Relaxed structures: SrBiAsO5

One point defect at a time was put into SrBiAsO5: As vacancy; Sr vacancy. The perfect cell has 32 atoms. Its lattice was held, and the atoms relaxed.

SrBiAsO5 (P-1), relaxed in HSE06:
{"group": "P-1", "cell": {"a": 5.917, "b": 7.12, "c": 7.146, "alpha": 105.31, "beta": 110.45, "gamma": 101.11}, "sites": [["As", "2i", 0.1835, 0.6592, 0.3743], ["Bi", "2i", 0.4021, 0.7471, 0.9607], ["O", "2i", 0.0347, 0.2237, 0.6222], ["O", "2i", 0.0524, 0.4094, 0.2161], ["O", "2i", 0.2616, 0.9937, 0.9671], ["O", "2i", 0.3802, 0.6771, 0.6212], ["O", "2i", 0.3821, 0.7968, 0.2999], ["Sr", "2i", 0.1782, 0.1114, 0.3277]]}

A neutral As vacancy in SrBiAsO5 (P-1), 32-atom cell, spin-polarized, relaxed in HSE06:
31
Lattice="-3.4243 2.4362 -6.2342 4.5702 6.9708 0.0036 3.8401 -4.5763 -6.2614" pbc="T T T"
Sr 5.06 4.834 -10.405
O 4.204 2.39 -10.248
O 2.719 -0.778 -10.127
O 0.147 0.975 -8.79
As 3.207 -1.319 -8.595
O 3.283 4.961 -8.645
As 1.825 5.775 -8.61
Sr 2.318 2.455 -8.542
O 1.974 -2.435 -8.174
O 0.64 4.676 -8.102
O 3.228 -0.008 -7.552
O 1.902 7.125 -7.593
O 4.06 2.563 -6.584
Bi -0.708 0.766 -6.47
O -1.854 2.481 -6.423
Bi 5.18 0.755 -6.198
O 0.814 2.36 -6.065
Bi 5.402 4.104 -6.097
O 6.727 2.524 -5.987
Bi -0.303 4.116 -5.995
O 1.743 4.789 -5.024
O 3.009 -2.074 -4.587
O 3.014 7.248 -4.405
O 4.443 0.802 -4.329
Sr 2.643 2.459 -4.205
As 1.802 6.103 -3.958
O 4.724 3.922 -3.88
O 2.738 -1.289 -3.593
O 2.284 5.583 -2.455
O 0.762 2.323 -2.429
Sr 4.261 6.963 -1.849

A neutral As vacancy in SrBiAsO5 (P-1), 32-atom cell, spin-polarized, relaxed in PBEsol:
31
Lattice="-3.3407 2.3791 -6.1613 4.5511 6.9465 0.0071 3.7732 -4.5301 -6.2264" pbc="T T T"
Sr 5.069 4.822 -10.325
O 4.153 2.398 -10.231
O 2.703 -0.695 -10.03
O 0.169 0.897 -8.718
As 3.194 -1.284 -8.5
O 3.35 4.914 -8.512
As 1.87 5.719 -8.495
Sr 2.33 2.4 -8.443
O 1.938 -2.422 -8.123
O 0.673 4.579 -8.04
O 3.182 0.014 -7.414
O 1.9 7.057 -7.433
O 4.004 2.547 -6.524
Bi -0.641 0.719 -6.405
O -1.816 2.448 -6.352
Bi 5.184 0.747 -6.14
Bi 5.335 4.132 -6.068
O 0.87 2.321 -6.022
O 6.688 2.536 -5.961
Bi -0.281 4.096 -5.965
O 1.815 4.747 -5.052
O 2.919 -2.072 -4.626
O 4.415 0.79 -4.262
O 3.077 7.213 -4.312
Sr 2.647 2.442 -4.184
As 1.824 6.047 -3.942
O 4.674 3.964 -3.834
O 2.671 -1.26 -3.61
O 0.823 2.299 -2.365
O 2.256 5.497 -2.416
Sr 4.238 6.929 -1.852

A neutral As vacancy in SrBiAsO5 (P-1), 32-atom cell, spin-polarized, relaxed in r2SCAN:
31
Lattice="-3.3725 2.4075 -6.1905 4.5648 6.9606 -0.0034 3.7737 -4.5227 -6.213" pbc="T T T"
Sr 5.052 4.873 -10.346
O 4.158 2.426 -10.245
O 2.712 -0.687 -10.021
O 0.132 0.947 -8.747
As 3.172 -1.272 -8.492
Sr 2.316 2.424 -8.462
O 3.318 4.954 -8.535
As 1.848 5.756 -8.515
O 1.923 -2.402 -8.124
O 0.653 4.633 -8.058
O 1.889 7.084 -7.458
O 3.158 0.019 -7.415
O 4.015 2.564 -6.534
Bi -0.659 0.747 -6.421
O -1.826 2.47 -6.379
Bi 5.177 0.762 -6.142
Bi 5.332 4.146 -6.075
O 0.842 2.36 -6.036
O 6.68 2.562 -5.961
Bi -0.3 4.127 -5.983
O 1.81 4.792 -5.089
O 2.947 -2.025 -4.636
O 4.421 0.811 -4.272
O 3.064 7.24 -4.349
Sr 2.633 2.475 -4.175
As 1.823 6.078 -3.981
O 4.707 3.97 -3.822
O 2.662 -1.249 -3.609
O 2.252 5.513 -2.471
O 0.799 2.317 -2.359
Sr 4.256 6.931 -1.879

A neutral Sr vacancy in SrBiAsO5 (P-1), 32-atom cell, spin-polarized, relaxed in HSE06:
31
Lattice="-3.4243 2.4362 -6.2342 4.5702 6.9708 0.0036 3.8401 -4.5763 -6.2614" pbc="T T T"
O 4.006 2.207 -10.296
O 2.625 -0.752 -10.143
O 0.242 1.055 -8.666
As 3.143 -1.234 -8.601
Sr 2.494 2.414 -8.372
As 1.82 5.73 -8.404
O 3.146 4.802 -8.112
O 2.033 -2.354 -7.94
O 0.408 4.851 -7.939
O 3.291 0.131 -7.62
O 1.911 7.211 -7.601
O -1.627 2.568 -6.674
Bi -0.619 0.72 -6.557
Bi 5.402 0.683 -6.553
O 4.217 2.453 -6.41
O 6.877 2.232 -6.192
O 0.931 2.3 -6.005
Bi 5.832 3.925 -5.917
Bi -0.242 3.97 -5.864
O 3.037 -2.123 -5.051
O 1.666 4.72 -4.926
O 2.992 7.118 -4.47
O 4.299 0.293 -4.383
Sr 2.607 2.399 -4.134
As 1.693 6.164 -3.979
As 3.118 -0.843 -3.933
O 1.665 -0.033 -3.877
O 4.896 3.589 -3.818
O 0.739 2.497 -2.456
O 2.201 5.688 -2.422
Sr -0.12 0.082 -2.111

A neutral Sr vacancy in SrBiAsO5 (P-1), 32-atom cell, spin-polarized, relaxed in PBEsol:
31
Lattice="-3.3407 2.3791 -6.1613 4.5511 6.9465 0.0071 3.7732 -4.5301 -6.2264" pbc="T T T"
O 3.952 2.22 -10.229
O 2.553 -0.611 -10.072
As 3.105 -1.21 -8.555
O 0.307 0.96 -8.564
Sr 2.483 2.386 -8.255
As 1.897 5.673 -8.288
O 1.98 -2.375 -7.981
O 3.252 4.764 -7.982
O 0.48 4.72 -7.9
O 3.251 0.111 -7.487
O 1.911 7.138 -7.423
O -1.606 2.522 -6.606
Bi -0.566 0.682 -6.447
Bi 5.353 0.693 -6.435
O 4.127 2.42 -6.332
O 6.801 2.284 -6.153
O 0.962 2.276 -5.946
Bi 5.697 3.998 -5.92
Bi -0.237 3.966 -5.843
O 3.064 -2.126 -5.081
O 1.73 4.702 -4.951
O 3.037 7.114 -4.373
O 4.301 0.312 -4.311
Sr 2.627 2.374 -4.126
As 3.105 -0.876 -3.927
O 1.639 -0.05 -3.878
As 1.717 6.118 -3.941
O 4.857 3.611 -3.775
O 0.774 2.468 -2.481
O 2.231 5.592 -2.386
Sr -0.129 0.073 -2.09

A neutral Sr vacancy in SrBiAsO5 (P-1), 32-atom cell, spin-polarized, relaxed in r2SCAN:
31
Lattice="-3.3725 2.4075 -6.1905 4.5648 6.9606 -0.0034 3.7737 -4.5227 -6.213" pbc="T T T"
O 3.935 2.244 -10.257
O 2.575 -0.657 -10.054
O 0.246 1.021 -8.608
As 3.098 -1.187 -8.522
Sr 2.454 2.434 -8.277
As 1.888 5.711 -8.334
O 3.253 4.825 -8.06
O 1.974 -2.344 -7.939
O 0.511 4.727 -7.94
O 3.214 0.145 -7.486
O 1.888 7.158 -7.46
O -1.623 2.534 -6.632
Bi -0.583 0.695 -6.471
Bi 5.367 0.698 -6.46
O 4.157 2.46 -6.342
O 6.821 2.278 -6.145
O 0.932 2.301 -5.952
Bi -0.26 3.986 -5.856
Bi 5.751 3.986 -5.906
O 3.052 -2.101 -5.072
O 1.709 4.74 -4.971
O 3.002 7.15 -4.411
O 4.281 0.325 -4.333
Sr 2.614 2.419 -4.113
As 1.698 6.157 -3.978
As 3.094 -0.841 -3.929
O 1.629 -0.036 -3.898
O 4.883 3.655 -3.779
O 0.772 2.5 -2.417
O 2.192 5.634 -2.427
Sr -0.135 0.065 -2.106
